Relaxed surfaces of TiNi3 (Pm-3m)

Miller indices refer to the conventional cell with roughly a = 3.6 Å. A slab's termination, or an adsorbate's site, needn't be the most stable one. Unless it was free, the lattice is the bulk crystal's, which may come from another functional.

A (111) slab (21 Ni and 7 Ti atoms), relaxed in r2SCAN:
28
Lattice="5.0513 0 0 2.5257 4.3746 0 0 0 27.0732" pbc="T T F"
Ti 0 0 7.387
Ni 3.796 2.191 7.395
Ni 6.307 2.191 7.395
Ni 5.051 4.366 7.395
Ti 5.051 2.916 9.325
Ni 1.257 0.726 9.429
Ni 3.794 0.726 9.429
Ni 2.526 2.923 9.429
Ti 2.526 1.458 11.48
Ni 5.051 1.461 11.481
Ni 3.791 3.644 11.481
Ni 6.312 3.644 11.481
Ti 0 0 13.537
Ni 2.526 0 13.537
Ni 1.263 2.187 13.537
Ni 3.789 2.187 13.537
Ni 1.265 0.73 15.593
Ni 3.786 0.73 15.593
Ni 2.526 2.914 15.593
Ti 5.051 2.916 15.593
Ni 5.051 1.451 17.644
Ni 3.783 3.649 17.644
Ni 6.32 3.649 17.644
Ti 2.526 1.458 17.748
Ti 0 0 19.686
Ni 2.526 0.008 19.678
Ni 1.27 2.183 19.678
Ni 3.781 2.183 19.678

A (100) slab (12 Ni and 4 Ti atoms), relaxed in r2SCAN with the first 8 atoms held:
16
Lattice="3.5718 0 0 0 3.5718 0 0 0 27.2014" pbc="T T F"
Ni 1.786 0 10.922
Ni 0 1.786 10.922
Ti 0 0 12.708
Ni 1.786 1.786 12.708
Ni 1.786 0 14.494
Ni 0 1.786 14.494
Ti 0 0 16.28
Ni 1.786 1.786 16.28
Ni 1.786 0 7.415
Ni 0 1.786 7.415
Ti 0 0 9.066
Ni 1.786 1.786 9.121
Ni 1.786 0 18.069
Ni 0 1.786 18.069
Ni 1.786 1.786 19.703
Ti 0 0 19.932

A (221) slab (54 Ni and 18 Ti atoms), relaxed in r2SCAN:
72
Lattice="5.0513 0 0 0 15.154 0 0 0 25.4155" pbc="T T F"
Ni 1.251 1.225 7.519
Ni 3.8 1.225 7.519
Ni 0 14.291 8.028
Ti 2.526 14.347 8.04
Ti 0 6.649 8.06
Ni 2.526 6.648 8.056
Ni 1.256 4.602 8.549
Ni 3.795 4.602 8.549
Ni 1.247 12.227 8.592
Ni 3.804 12.227 8.592
Ti 2.526 2.508 9.146
Ti 0 10.133 9.132
Ni 0 2.546 9.182
Ni 2.526 10.115 9.178
Ni 1.248 8.026 9.64
Ni 3.803 8.026 9.64
Ni 1.267 0.429 9.795
Ni 3.785 0.429 9.795
Ti 2.526 5.851 10.238
Ni 0 5.899 10.302
Ti 0 13.448 10.284
Ni 2.526 13.474 10.361
Ni 1.256 11.356 10.924
Ni 3.795 11.356 10.924
Ni 1.264 3.785 10.959
Ni 3.787 3.785 10.959
Ti 0 1.71 11.545
Ni 0 9.254 11.463
Ti 2.526 9.266 11.466
Ni 2.526 1.697 11.565
Ni 1.265 7.149 12.073
Ni 3.786 7.149 12.073
Ni 1.26 14.743 12.139
Ni 3.791 14.743 12.139
Ti 0 5.051 12.708
Ni 2.526 5.051 12.708
Ni 0 12.628 12.708
Ti 2.526 12.628 12.708
Ni 1.265 2.954 13.343
Ni 3.786 2.954 13.343
Ni 1.26 10.513 13.277
Ni 3.791 10.513 13.277
Ti 2.526 0.837 13.949
Ti 0 8.392 13.87
Ni 2.526 8.406 13.851
Ni 0 0.849 13.952
Ni 1.264 6.318 14.457
Ni 3.787 6.318 14.457
Ni 1.256 13.901 14.491
Ni 3.795 13.901 14.491
Ni 0 4.204 15.114
Ti 0 11.809 15.132
Ni 2.526 11.783 15.054
Ti 2.526 4.251 15.177
Ni 1.267 9.674 15.621
Ni 3.785 9.674 15.621
Ni 1.248 2.077 15.776
Ni 3.803 2.077 15.776
Ni 0 7.556 16.233
Ni 2.526 15.142 16.237
Ti 2.526 7.595 16.269
Ti 0 15.124 16.283
Ni 1.247 13.03 16.823
Ni 3.804 13.03 16.823
Ni 1.256 5.501 16.866
Ni 3.795 5.501 16.866
Ti 0 3.453 17.356
Ni 2.526 3.455 17.36
Ti 2.526 10.91 17.376
Ni 0 10.965 17.388
Ni 1.251 8.877 17.897
Ni 3.8 8.877 17.897

A (211) slab (48 Ni and 16 Ti atoms), relaxed in r2SCAN:
64
Lattice="5.0513 0 0 0 12.3732 0 0 0 26.3656" pbc="T T F"
Ni 2.526 0.129 7.55
Ti 0 12.339 7.491
Ni 1.235 2.077 8.133
Ni 3.816 2.077 8.133
Ni 1.244 8.294 8.226
Ni 3.808 8.294 8.226
Ti 2.526 10.303 8.713
Ni 0 4.114 8.843
Ti 2.526 4.135 8.842
Ni 0 10.35 8.793
Ni 1.268 6.174 9.517
Ni 3.783 6.174 9.517
Ni 1.251 12.347 9.58
Ni 3.8 12.347 9.58
Ti 0 2.094 10.202
Ni 2.526 2.065 10.276
Ti 0 8.246 10.279
Ni 2.526 8.25 10.282
Ni 1.269 4.129 10.998
Ni 3.782 4.129 10.998
Ni 1.277 10.315 11
Ni 3.774 10.315 11
Ti 2.526 6.195 11.642
Ni 0 0.003 11.744
Ni 0 6.181 11.734
Ti 2.526 12.369 11.767
Ni 1.258 2.065 12.448
Ni 3.793 2.065 12.448
Ni 1.272 8.248 12.47
Ni 3.779 8.248 12.47
Ti 0 4.138 13.203
Ni 2.526 4.13 13.172
Ti 0 10.297 13.162
Ni 2.526 10.305 13.194
Ni 1.272 6.187 13.896
Ni 3.779 6.187 13.896
Ni 1.258 12.371 13.917
Ni 3.793 12.371 13.917
Ni 0 2.059 14.622
Ti 2.526 2.067 14.599
Ni 0 8.254 14.631
Ti 2.526 8.24 14.723
Ni 1.277 4.121 15.366
Ni 3.774 4.121 15.366
Ni 1.269 10.306 15.367
Ni 3.782 10.306 15.367
Ti 0 6.19 16.087
Ni 2.526 6.186 16.083
Ni 2.526 12.37 16.09
Ti 0 12.342 16.164
Ni 1.251 2.088 16.786
Ni 3.8 2.088 16.786
Ni 1.268 8.262 16.849
Ni 3.783 8.262 16.849
Ni 0 10.321 17.523
Ti 2.526 10.301 17.524
Ni 0 4.086 17.573
Ti 2.526 4.133 17.652
Ni 1.244 6.141 18.139
Ni 3.808 6.141 18.139
Ni 1.235 12.358 18.233
Ni 3.816 12.358 18.233
Ni 2.526 1.933 18.816
Ti 0 2.097 18.875
